Relaxed structures from a DFT study of COOH adsorbed on Mo(110) precovered with 1.7 PhEt per nm²

They can include metastable forms and reference structures, such as a clean host or a free molecule. Learned potentials proposed many of the starting structures, and made any amorphous part.

A slab (C25H31Mo100O2), relaxed in rev-vdW-DF2 with the first 50 atoms held:
158
Lattice="13.6343 0 0 -4.5448 12.8545 0 0 0 25" pbc="T T F"
Mo 0 0 6
Mo 2.727 0 6
Mo 5.454 0 6
Mo 8.181 0 6
Mo 10.907 0 6
Mo -0.909 2.571 6
Mo 1.818 2.571 6
Mo 4.545 2.571 6
Mo 7.272 2.571 6
Mo 9.998 2.571 6
Mo -1.818 5.142 6
Mo 0.909 5.142 6
Mo 3.636 5.142 6
Mo 6.363 5.142 6
Mo 9.089 5.142 6
Mo -2.727 7.713 6
Mo 0 7.713 6
Mo 2.727 7.713 6
Mo 5.454 7.713 6
Mo 8.181 7.713 6
Mo -3.636 10.284 6
Mo -0.909 10.284 6
Mo 1.818 10.284 6
Mo 4.545 10.284 6
Mo 7.272 10.284 6
Mo 0.909 1.286 8.226
Mo 3.636 1.286 8.226
Mo 6.363 1.286 8.226
Mo 9.089 1.286 8.226
Mo 11.816 1.286 8.226
Mo 0 3.856 8.226
Mo 2.727 3.856 8.226
Mo 5.454 3.856 8.226
Mo 8.181 3.856 8.226
Mo 10.907 3.856 8.226
Mo -0.909 6.427 8.226
Mo 1.818 6.427 8.226
Mo 4.545 6.427 8.226
Mo 7.272 6.427 8.226
Mo 9.999 6.427 8.226
Mo -1.818 8.998 8.226
Mo 0.909 8.998 8.226
Mo 3.636 8.998 8.226
Mo 6.363 8.998 8.226
Mo 9.089 8.998 8.226
Mo -2.727 11.569 8.226
Mo 0 11.569 8.226
Mo 2.727 11.569 8.226
Mo 5.454 11.569 8.226
Mo 8.181 11.569 8.226
Mo 10.007 2.563 10.428
Mo 3.649 5.131 10.44
Mo 6.349 5.156 10.445
Mo 5.463 7.709 10.438
Mo 10.907 7.697 10.448
Mo -0.899 10.274 10.447
Mo 7.282 10.284 10.439
Mo -1.838 12.812 10.409
Mo 5.447 0.013 10.464
Mo 10.896 -0.001 10.459
Mo 13.61 0.009 10.453
Mo -0.913 2.586 10.461
Mo 1.828 2.561 10.451
Mo 4.561 2.571 10.461
Mo 7.273 2.563 10.473
Mo -1.798 5.144 10.452
Mo 0.921 5.132 10.466
Mo 9.089 5.148 10.471
Mo -0.012 7.708 10.457
Mo 2.725 7.715 10.475
Mo 8.178 7.727 10.464
Mo -3.628 10.259 10.472
Mo 1.808 10.308 10.455
Mo 4.562 10.281 10.468
Mo 3.627 12.84 10.45
Mo 8.207 3.899 12.544
Mo 0.968 1.282 12.592
Mo 3.611 1.304 12.627
Mo 6.424 1.286 12.636
Mo 0.035 3.826 12.602
Mo 5.44 3.831 12.645
Mo 2.713 3.876 12.593
Mo -0.89 6.417 12.581
Mo 1.835 6.397 12.584
Mo 10.025 6.448 12.569
Mo 3.616 9.013 12.571
Mo 9.106 8.992 12.593
Mo -2.752 11.616 12.594
Mo 2.739 11.575 12.583
Mo 5.485 11.561 12.582
Mo 8.194 11.55 12.57
Mo 9.113 1.284 12.675
Mo 10.932 3.832 12.691
Mo 4.579 6.399 12.695
Mo 7.31 6.41 12.747
Mo -1.802 9.01 12.691
Mo 0.948 8.96 12.748
Mo 6.366 8.973 12.69
Mo -0.005 11.555 12.688
Mo 11.851 1.258 12.752
C 4.429 2.224 14.333
O 5.751 2.463 14.38
C 9.356 3.128 14.577
C 4.706 8.147 14.585
C -1.543 10.816 14.591
H 8.479 3.767 14.83
C -0.576 8.555 14.819
H 3.82 8.78 14.829
C 10.301 0.858 14.883
C 11.641 1.415 14.939
C 9.145 1.702 14.857
C 11.791 2.858 14.856
C 10.658 3.751 14.868
C 5.726 5.923 14.889
C 4.527 6.716 14.879
C 7.155 7.966 14.908
C 5.99 8.793 14.872
C 0.761 9.129 14.932
C -1.765 9.381 14.856
C 0.893 10.572 14.898
C -0.249 11.423 14.888
H -2.417 11.462 14.851
C 7.049 6.521 14.951
H -0.883 3.269 15.198
H 5.639 4.892 15.248
H 10.033 5.782 15.2
H 2.385 6.622 15.154
H -0.68 7.522 15.18
H 1.852 10.993 15.224
H 5.634 12.68 15.232
H 8.217 1.378 15.332
H 8.089 8.406 15.265
H 6.013 9.781 15.336
H -0.193 12.43 15.303
H 12.434 0.831 15.412
H 2.899 2.31 15.432
H 1.532 8.549 15.441
O 3.854 2.507 15.548
H 7.843 5.962 15.452
H 9.839 9.59 15.482
H 3.254 5.141 15.573
H -1.901 5.46 15.571
C 3.311 6.24 15.642
H 10.47 7.935 15.611
C 10.717 5.035 15.661
C -2.906 8.995 15.771
C 10.349 4.849 17.139
C 3.328 6.674 17.114
H 9.327 4.453 17.247
H 3.366 7.771 17.208
C -2.581 9.239 17.252
H -2.336 10.297 17.433
H 11.037 4.139 17.624
H 2.429 6.318 17.639
H 4.21 6.263 17.627
H -1.717 8.635 17.567
H 10.403 5.805 17.683
H 10.198 8.973 17.893

A slab (C25H31Mo100O2), relaxed in rev-vdW-DF2 with the first 50 atoms held:
158
Lattice="13.6343 0 0 -4.5448 12.8545 0 0 0 25" pbc="T T F"
Mo 0 0 6
Mo 2.727 0 6
Mo 5.454 0 6
Mo 8.181 0 6
Mo 10.907 0 6
Mo -0.909 2.571 6
Mo 1.818 2.571 6
Mo 4.545 2.571 6
Mo 7.272 2.571 6
Mo 9.998 2.571 6
Mo -1.818 5.142 6
Mo 0.909 5.142 6
Mo 3.636 5.142 6
Mo 6.363 5.142 6
Mo 9.089 5.142 6
Mo -2.727 7.713 6
Mo 0 7.713 6
Mo 2.727 7.713 6
Mo 5.454 7.713 6
Mo 8.181 7.713 6
Mo -3.636 10.284 6
Mo -0.909 10.284 6
Mo 1.818 10.284 6
Mo 4.545 10.284 6
Mo 7.272 10.284 6
Mo 0.909 1.286 8.226
Mo 3.636 1.286 8.226
Mo 6.363 1.286 8.226
Mo 9.089 1.286 8.226
Mo 11.816 1.286 8.226
Mo 0 3.856 8.226
Mo 2.727 3.856 8.226
Mo 5.454 3.856 8.226
Mo 8.181 3.856 8.226
Mo 10.907 3.856 8.226
Mo -0.909 6.427 8.226
Mo 1.818 6.427 8.226
Mo 4.545 6.427 8.226
Mo 7.272 6.427 8.226
Mo 9.999 6.427 8.226
Mo -1.818 8.998 8.226
Mo 0.909 8.998 8.226
Mo 3.636 8.998 8.226
Mo 6.363 8.998 8.226
Mo 9.089 8.998 8.226
Mo -2.727 11.569 8.226
Mo 0 11.569 8.226
Mo 2.727 11.569 8.226
Mo 5.454 11.569 8.226
Mo 8.181 11.569 8.226
Mo 10.004 2.56 10.434
Mo 3.645 5.123 10.448
Mo 6.357 5.163 10.438
Mo 5.462 7.713 10.434
Mo 10.906 7.695 10.449
Mo -0.901 10.271 10.444
Mo 1.81 10.302 10.45
Mo 7.284 10.287 10.439
Mo -1.819 12.824 10.443
Mo 5.461 0.001 10.451
Mo 10.889 0.001 10.463
Mo 13.613 0.013 10.455
Mo -0.911 2.589 10.458
Mo 1.833 2.562 10.46
Mo 4.557 2.563 10.463
Mo 7.288 2.564 10.463
Mo -1.8 5.143 10.451
Mo 0.924 5.133 10.463
Mo 9.092 5.146 10.475
Mo -0.013 7.707 10.46
Mo 2.723 7.713 10.476
Mo 8.183 7.729 10.46
Mo -3.619 10.265 10.474
Mo 4.561 10.281 10.471
Mo 3.631 12.84 10.454
Mo 0.923 1.256 12.589
Mo 3.624 1.251 12.606
Mo 6.351 1.274 12.644
Mo 0.041 3.812 12.597
Mo 2.732 3.854 12.613
Mo 5.52 3.857 12.603
Mo 8.178 3.874 12.57
Mo -0.883 6.408 12.577
Mo 1.836 6.388 12.581
Mo 10.018 6.441 12.569
Mo 3.608 9.018 12.575
Mo 9.108 8.99 12.592
Mo 8.187 11.538 12.57
Mo -2.767 11.612 12.595
Mo 2.738 11.562 12.593
Mo 5.481 11.565 12.587
Mo 9.109 1.286 12.698
Mo 11.856 1.261 12.744
Mo 10.931 3.839 12.686
Mo 4.568 6.439 12.682
Mo 7.312 6.418 12.743
Mo -1.805 9.004 12.697
Mo 6.373 8.974 12.686
Mo 0.001 11.536 12.677
Mo 0.947 8.958 12.752
O 4.018 2.919 14.15
C 5.145 2.138 14.22
C 9.391 3.123 14.584
C 4.697 8.13 14.582
C -1.572 10.782 14.572
C 11.836 2.894 14.814
C -0.58 8.54 14.827
H 3.81 8.761 14.829
H -2.454 11.421 14.826
C 10.383 0.868 14.892
C 11.712 1.445 14.928
C 9.211 1.693 14.872
H 8.508 3.748 14.853
C 10.685 3.767 14.858
C 5.72 5.909 14.866
C 7.042 6.507 14.943
C 4.517 6.699 14.871
C 7.147 7.952 14.899
C 5.981 8.779 14.865
C 0.75 9.129 14.933
C -1.779 9.352 14.862
C 0.868 10.574 14.882
C -0.287 11.415 14.866
H -0.84 3.321 15.146
H 5.634 4.872 15.215
H 10.027 5.781 15.22
H 2.381 6.614 15.172
H -0.671 7.506 15.189
H 1.822 11.004 15.214
H 5.736 12.692 15.249
H 8.079 8.392 15.261
H 6.002 9.762 15.34
H -0.255 12.41 15.314
H 12.517 0.884 15.407
H 8.324 1.354 15.411
H 7.833 5.947 15.447
H 1.528 8.563 15.449
H 9.826 9.555 15.484
H 6.192 1.337 15.594
O 5.404 1.913 15.558
H 3.242 5.122 15.569
H -1.894 5.49 15.554
C 3.309 6.22 15.645
H 10.465 7.904 15.632
C 10.735 5.045 15.661
C -2.917 8.967 15.78
C 10.402 4.84 17.145
C 3.349 6.644 17.12
H 3.395 7.74 17.22
H 9.391 4.423 17.27
C -2.594 9.23 17.257
H -2.356 10.292 17.426
H 11.114 4.139 17.609
H 4.237 6.225 17.618
H -1.725 8.636 17.579
H 10.449 5.792 17.696
H 2.456 6.289 17.655
H 10.188 8.965 17.901

A slab (C25H31Mo100O2), relaxed in rev-vdW-DF2 with the first 50 atoms held:
158
Lattice="13.6343 0 0 -4.5448 12.8545 0 0 0 25" pbc="T T F"
Mo 0 0 6
Mo 2.727 0 6
Mo 5.454 0 6
Mo 8.181 0 6
Mo 10.907 0 6
Mo -0.909 2.571 6
Mo 1.818 2.571 6
Mo 4.545 2.571 6
Mo 7.272 2.571 6
Mo 9.998 2.571 6
Mo -1.818 5.142 6
Mo 0.909 5.142 6
Mo 3.636 5.142 6
Mo 6.363 5.142 6
Mo 9.089 5.142 6
Mo -2.727 7.713 6
Mo 0 7.713 6
Mo 2.727 7.713 6
Mo 5.454 7.713 6
Mo 8.181 7.713 6
Mo -3.636 10.284 6
Mo -0.909 10.284 6
Mo 1.818 10.284 6
Mo 4.545 10.284 6
Mo 7.272 10.284 6
Mo 0.909 1.286 8.226
Mo 3.636 1.286 8.226
Mo 6.363 1.286 8.226
Mo 9.089 1.286 8.226
Mo 11.816 1.286 8.226
Mo 0 3.856 8.226
Mo 2.727 3.856 8.226
Mo 5.454 3.856 8.226
Mo 8.181 3.856 8.226
Mo 10.907 3.856 8.226
Mo -0.909 6.427 8.226
Mo 1.818 6.427 8.226
Mo 4.545 6.427 8.226
Mo 7.272 6.427 8.226
Mo 9.999 6.427 8.226
Mo -1.818 8.998 8.226
Mo 0.909 8.998 8.226
Mo 3.636 8.998 8.226
Mo 6.363 8.998 8.226
Mo 9.089 8.998 8.226
Mo -2.727 11.569 8.226
Mo 0 11.569 8.226
Mo 2.727 11.569 8.226
Mo 5.454 11.569 8.226
Mo 8.181 11.569 8.226
Mo 2.73 -0.001 10.431
Mo 10.904 0.022 10.444
Mo 1.829 2.542 10.445
Mo 4.546 2.58 10.428
Mo 9.993 2.58 10.437
Mo -1.814 5.149 10.438
Mo 3.661 5.133 10.445
Mo 6.375 5.144 10.448
Mo 2.696 7.673 10.393
Mo 8.167 7.707 10.44
Mo 9.996 10.283 10.438
Mo 0 0.004 10.466
Mo 7.27 2.571 10.477
Mo 12.712 2.585 10.46
Mo 0.92 5.111 10.46
Mo 9.107 5.144 10.479
Mo -0.029 7.726 10.464
Mo 5.441 7.714 10.476
Mo 10.881 7.719 10.459
Mo -0.908 10.308 10.458
Mo 1.837 10.269 10.469
Mo 4.553 10.298 10.46
Mo 7.277 10.281 10.462
Mo 0.913 12.842 10.481
Mo 3.65 12.845 10.475
Mo 6.366 1.224 12.579
Mo 0.903 1.331 12.577
Mo 11.838 1.289 12.644
Mo 0.015 3.889 12.558
Mo 8.175 3.894 12.648
Mo -0.897 6.425 12.571
Mo 4.527 6.436 12.587
Mo 1.814 6.462 12.554
Mo 7.263 6.45 12.58
Mo 10.009 6.47 12.561
Mo 3.612 8.941 12.637
Mo 0.935 8.986 12.601
Mo 6.368 8.997 12.604
Mo 0.043 11.511 12.59
Mo 5.484 11.511 12.637
Mo 8.133 11.612 12.593
Mo 3.637 1.295 12.655
Mo 9.097 1.327 12.683
Mo 5.43 3.849 12.691
Mo 2.699 3.875 12.725
Mo 10.924 3.886 12.738
Mo -1.792 8.991 12.747
Mo 9.099 9.02 12.688
Mo -2.718 11.559 12.654
Mo 2.734 11.606 12.694
C 4.48 9.953 14.273
O 4.178 11.27 14.353
C 5.134 2.054 14.628
C 9.365 10.834 14.614
C 2.671 2.262 14.725
C 10.623 1.275 14.778
C 3.837 1.416 14.832
C 11.448 2.479 14.766
C 8.584 2.664 14.759
C 9.409 3.869 14.753
C 4.091 4.297 14.825
C 10.374 8.586 14.839
C -1.808 10.599 14.774
C -2.968 11.455 14.832
H 5.996 1.415 14.914
C 9.199 1.373 14.907
C 5.28 3.49 14.865
C 2.749 3.725 14.887
C 10.845 3.789 14.946
C -1.905 9.14 14.913
C 9.195 9.408 14.867
H 8.487 11.466 14.875
H 1.708 1.825 15.045
H 11.077 0.341 15.12
H 12.474 2.38 15.136
H 7.574 2.753 15.149
H 8.944 4.789 15.129
H -0.849 11.026 15.108
H 4.178 5.333 15.178
H 10.265 7.555 15.197
H 3.777 0.455 15.347
H 5.158 8.554 15.346
H -2.904 12.427 15.327
H 8.648 0.546 15.355
H 6.143 3.889 15.401
H 8.289 9.046 15.358
O 5.051 9.524 15.448
H 0.716 4.025 15.457
H 1.701 5.487 15.539
H -0.829 7.364 15.494
H 0.13 8.84 15.528
H -1.078 4.919 15.593
H 11.021 5.768 15.72
C 1.712 4.401 15.755
C -0.871 8.433 15.77
C 11.499 4.786 15.874
C 1.933 4.157 17.253
C 11.388 4.382 17.349
C -1.15 8.579 17.272
H 1.915 3.081 17.486
H 11.899 3.425 17.536
H -2.125 8.141 17.537
H 10.335 4.264 17.648
H 2.909 4.553 17.575
H -1.167 9.638 17.569
H 1.152 4.649 17.852
H -0.375 8.071 17.866
H -1.789 5.143 17.999

A slab (C25H31Mo100O2), relaxed in rev-vdW-DF2 with the first 50 atoms held:
158
Lattice="13.6343 0 0 -4.5448 12.8545 0 0 0 25" pbc="T T F"
Mo 0 0 6
Mo 2.727 0 6
Mo 5.454 0 6
Mo 8.181 0 6
Mo 10.907 0 6
Mo -0.909 2.571 6
Mo 1.818 2.571 6
Mo 4.545 2.571 6
Mo 7.272 2.571 6
Mo 9.998 2.571 6
Mo -1.818 5.142 6
Mo 0.909 5.142 6
Mo 3.636 5.142 6
Mo 6.363 5.142 6
Mo 9.089 5.142 6
Mo -2.727 7.713 6
Mo 0 7.713 6
Mo 2.727 7.713 6
Mo 5.454 7.713 6
Mo 8.181 7.713 6
Mo -3.636 10.284 6
Mo -0.909 10.284 6
Mo 1.818 10.284 6
Mo 4.545 10.284 6
Mo 7.272 10.284 6
Mo 0.909 1.286 8.226
Mo 3.636 1.286 8.226
Mo 6.363 1.286 8.226
Mo 9.089 1.286 8.226
Mo 11.816 1.286 8.226
Mo 0 3.856 8.226
Mo 2.727 3.856 8.226
Mo 5.454 3.856 8.226
Mo 8.181 3.856 8.226
Mo 10.907 3.856 8.226
Mo -0.909 6.427 8.226
Mo 1.818 6.427 8.226
Mo 4.545 6.427 8.226
Mo 7.272 6.427 8.226
Mo 9.999 6.427 8.226
Mo -1.818 8.998 8.226
Mo 0.909 8.998 8.226
Mo 3.636 8.998 8.226
Mo 6.363 8.998 8.226
Mo 9.089 8.998 8.226
Mo -2.727 11.569 8.226
Mo 0 11.569 8.226
Mo 2.727 11.569 8.226
Mo 5.454 11.569 8.226
Mo 8.181 11.569 8.226
Mo 5.454 0.002 10.446
Mo -0.905 2.573 10.441
Mo 7.282 2.573 10.446
Mo 3.643 5.127 10.444
Mo 6.357 5.166 10.448
Mo 5.464 7.717 10.433
Mo 10.906 7.699 10.434
Mo -0.904 10.277 10.441
Mo 1.804 10.304 10.445
Mo 7.285 10.285 10.448
Mo -1.828 12.833 10.441
Mo 8.174 0.001 10.466
Mo 10.901 0.001 10.459
Mo 13.611 0.004 10.452
Mo 1.822 2.571 10.472
Mo 4.555 2.556 10.455
Mo 10.016 2.563 10.459
Mo -1.793 5.136 10.469
Mo 0.926 5.14 10.454
Mo 9.09 5.147 10.466
Mo -0.017 7.712 10.465
Mo 2.72 7.716 10.475
Mo 8.183 7.725 10.459
Mo -3.619 10.262 10.468
Mo 4.557 10.286 10.462
Mo 0.897 1.246 12.637
Mo 3.648 1.245 12.6
Mo 9.041 1.295 12.578
Mo 8.215 3.825 12.579
Mo 2.776 3.871 12.575
Mo 5.536 3.872 12.585
Mo -0.886 6.449 12.572
Mo 1.835 6.402 12.575
Mo 10.016 6.432 12.56
Mo 3.603 9.021 12.58
Mo 9.104 8.976 12.589
Mo 8.174 11.515 12.557
Mo -2.775 11.592 12.58
Mo 2.735 11.57 12.586
Mo 5.449 11.571 12.583
Mo 6.35 1.311 12.665
Mo 11.809 1.279 12.731
Mo 0.035 3.857 12.72
Mo 10.911 3.854 12.66
Mo 4.566 6.441 12.67
Mo -1.814 9.007 12.694
Mo 0.949 8.976 12.75
Mo 6.371 8.972 12.681
Mo 0.001 11.537 12.685
Mo 7.305 6.419 12.754
C 5.12 2.202 14.222
O 3.886 2.806 14.182
C 4.659 8.109 14.578
C -1.6 10.745 14.582
C -0.306 1.242 14.755
C 0.553 2.424 14.77
C 11.319 2.678 14.77
C 12.171 3.866 14.792
C -0.591 8.508 14.806
H 3.769 8.737 14.824
H -2.488 11.373 14.835
C 11.892 1.354 14.935
C -0.035 3.732 14.936
C 5.689 5.888 14.861
C 4.484 6.676 14.859
C 7.108 7.938 14.91
C 5.941 8.764 14.86
C 0.737 9.104 14.932
C -1.794 9.312 14.861
C 0.843 10.55 14.899
C -0.316 11.384 14.872
C 7.007 6.494 14.951
H 0.133 0.305 15.114
H 1.583 2.304 15.119
H 10.294 2.794 15.138
H 2.338 6.572 15.096
H 5.606 4.85 15.204
H 11.728 4.798 15.154
H -0.68 7.469 15.16
H 1.789 10.988 15.238
H 8.037 8.38 15.276
H 5.952 9.744 15.341
H -0.282 12.381 15.317
H 0.534 4.518 15.434
H 7.813 5.924 15.419
H 6.352 1.624 15.548
O 5.449 2.007 15.547
H 3.21 5.083 15.512
H 1.51 8.542 15.461
H 9.797 9.453 15.455
H 7.006 12.185 15.548
H 10.104 0.347 15.561
C 3.258 6.182 15.594
H 10.486 7.821 15.609
C 11.182 0.342 15.807
C -2.932 8.894 15.763
C 3.242 6.599 17.072
H 3.271 7.695 17.178
C -2.639 9.171 17.244
C 11.389 0.612 17.303
H -2.442 10.242 17.412
H 12.458 0.582 17.564
H 11.003 1.605 17.58
H 2.336 6.231 17.577
H 4.118 6.188 17.596
H -1.753 8.611 17.58
H 10.145 8.877 17.878
H 6.322 12.716 17.915

A slab (C24H30Mo100), relaxed in rev-vdW-DF2 with the first 50 atoms held:
154
Lattice="13.6343 0 0 -4.5448 12.8545 0 0 0 25" pbc="T T F"
Mo 0 0 6
Mo 2.727 0 6
Mo 5.454 0 6
Mo 8.181 0 6
Mo 10.907 0 6
Mo -0.909 2.571 6
Mo 1.818 2.571 6
Mo 4.545 2.571 6
Mo 7.272 2.571 6
Mo 9.998 2.571 6
Mo -1.818 5.142 6
Mo 0.909 5.142 6
Mo 3.636 5.142 6
Mo 6.363 5.142 6
Mo 9.089 5.142 6
Mo -2.727 7.713 6
Mo 0 7.713 6
Mo 2.727 7.713 6
Mo 5.454 7.713 6
Mo 8.181 7.713 6
Mo -3.636 10.284 6
Mo -0.909 10.284 6
Mo 1.818 10.284 6
Mo 4.545 10.284 6
Mo 7.272 10.284 6
Mo 0.909 1.286 8.226
Mo 3.636 1.286 8.226
Mo 6.363 1.286 8.226
Mo 9.089 1.286 8.226
Mo 11.816 1.286 8.226
Mo 0 3.856 8.226
Mo 2.727 3.856 8.226
Mo 5.454 3.856 8.226
Mo 8.181 3.856 8.226
Mo 10.907 3.856 8.226
Mo -0.909 6.427 8.226
Mo 1.818 6.427 8.226
Mo 4.545 6.427 8.226
Mo 7.272 6.427 8.226
Mo 9.999 6.427 8.226
Mo -1.818 8.998 8.226
Mo 0.909 8.998 8.226
Mo 3.636 8.998 8.226
Mo 6.363 8.998 8.226
Mo 9.089 8.998 8.226
Mo -2.727 11.569 8.226
Mo 0 11.569 8.226
Mo 2.727 11.569 8.226
Mo 5.454 11.569 8.226
Mo 8.181 11.569 8.226
Mo 10.003 2.563 10.435
Mo -1.803 5.145 10.448
Mo 3.64 5.136 10.432
Mo 5.464 7.714 10.438
Mo 10.905 7.698 10.447
Mo -0.903 10.278 10.444
Mo 7.286 10.284 10.438
Mo 3.638 12.834 10.449
Mo 5.466 0.009 10.45
Mo 13.615 0.01 10.455
Mo -0.915 2.585 10.462
Mo 1.825 2.565 10.45
Mo 4.554 2.569 10.459
Mo 7.283 2.559 10.462
Mo 0.917 5.134 10.464
Mo 6.344 5.149 10.453
Mo 9.087 5.144 10.478
Mo -0.016 7.71 10.458
Mo 2.723 7.716 10.475
Mo 8.178 7.724 10.462
Mo -3.621 10.269 10.472
Mo 1.809 10.302 10.453
Mo 4.564 10.279 10.469
Mo -1.81 12.844 10.461
Mo 6.349 12.852 10.462
Mo 0.955 1.279 12.595
Mo 3.639 1.297 12.59
Mo 6.356 1.284 12.58
Mo 0.027 3.828 12.594
Mo 2.737 3.847 12.582
Mo 5.465 3.838 12.592
Mo 8.155 3.869 12.582
Mo -0.891 6.415 12.579
Mo 1.825 6.391 12.576
Mo 10.02 6.434 12.57
Mo 3.61 9.01 12.575
Mo 9.105 8.988 12.588
Mo 8.195 11.549 12.575
Mo -2.766 11.617 12.605
Mo 2.742 11.565 12.582
Mo 5.484 11.557 12.586
Mo 9.108 1.276 12.68
Mo 11.855 1.255 12.741
Mo 10.925 3.831 12.685
Mo 4.559 6.42 12.687
Mo -1.801 9.01 12.697
Mo 0.942 8.967 12.748
Mo 6.371 8.973 12.692
Mo 0.002 11.558 12.684
Mo 7.307 6.406 12.757
C 9.354 3.1 14.577
C 4.677 8.106 14.589
C -1.563 10.807 14.583
C 11.793 2.864 14.849
H 8.467 3.728 14.834
C 5.712 5.885 14.839
C -0.575 8.56 14.833
H 3.787 8.73 14.839
H -2.443 11.446 14.842
C 10.329 0.845 14.889
C 11.661 1.419 14.934
C 9.165 1.674 14.864
C 10.649 3.742 14.862
C 7.032 6.491 14.949
C 4.504 6.672 14.866
C 7.126 7.937 14.923
C 5.959 8.758 14.874
C 0.757 9.144 14.931
C -1.771 9.374 14.864
C 0.879 10.591 14.874
C -0.275 11.433 14.874
H -0.884 3.286 15.187
H 5.629 4.838 15.166
H 10.003 5.768 15.19
H 2.37 6.581 15.183
H -0.669 7.526 15.195
H 1.834 11.021 15.203
H 5.677 12.664 15.235
H 8.24 1.332 15.334
H 8.054 8.38 15.29
H 5.973 9.744 15.345
H -0.232 12.431 15.314
H 12.466 0.846 15.399
H 1.533 8.577 15.448
H 3.235 5.085 15.543
H 7.82 5.932 15.459
H 9.824 9.56 15.466
H -1.928 5.464 15.562
C 3.303 6.183 15.643
H 10.478 7.916 15.621
C 10.694 5.029 15.652
C -2.916 8.982 15.771
C 10.328 4.843 17.131
C 3.352 6.58 17.124
H 9.311 4.437 17.24
H 3.388 7.674 17.242
C -2.61 9.249 17.252
H -2.386 10.313 17.422
H 11.023 4.142 17.618
H 4.248 6.162 17.608
H -1.738 8.665 17.583
H 10.372 5.801 17.672
H 2.466 6.208 17.661
H 10.168 8.975 17.888
